Relaxed surfaces of As2Ge2S7 (Pc)

Miller indices refer to the conventional cell with roughly a = 10.5 Å, b = 9.8 Å, c = 6.0 Å, beta = 101.0°. A slab's termination, or an adsorbate's site, needn't be the most stable one. Unless it was free, the lattice is the bulk crystal's, which may come from another functional.

A (100) slab (4 As, 4 Ge and 14 S atoms), relaxed in r2SCAN:
22
Lattice="5.9699 0 0 0 10.0424 0 0 0 21.5713" pbc="T T F"
S 3.329 4.335 6.898
S 0.344 5.707 6.898
S 0.768 2.256 7.231
S 3.752 7.787 7.231
As 1.474 4.202 8.165
As 4.459 5.84 8.165
S 3.852 1.027 8.813
S 0.867 9.015 8.813
Ge 0.122 1.05 8.988
Ge 3.107 8.992 8.988
S 0.76 2.219 10.782
S 3.745 7.823 10.782
Ge 0.119 1.05 12.575
Ge 3.104 8.992 12.575
S 3.85 1.027 12.749
S 0.865 9.015 12.749
As 1.471 4.202 13.402
As 4.456 5.84 13.402
S 0.764 2.255 14.333
S 3.749 7.787 14.333
S 3.324 4.336 14.67
S 0.339 5.706 14.67
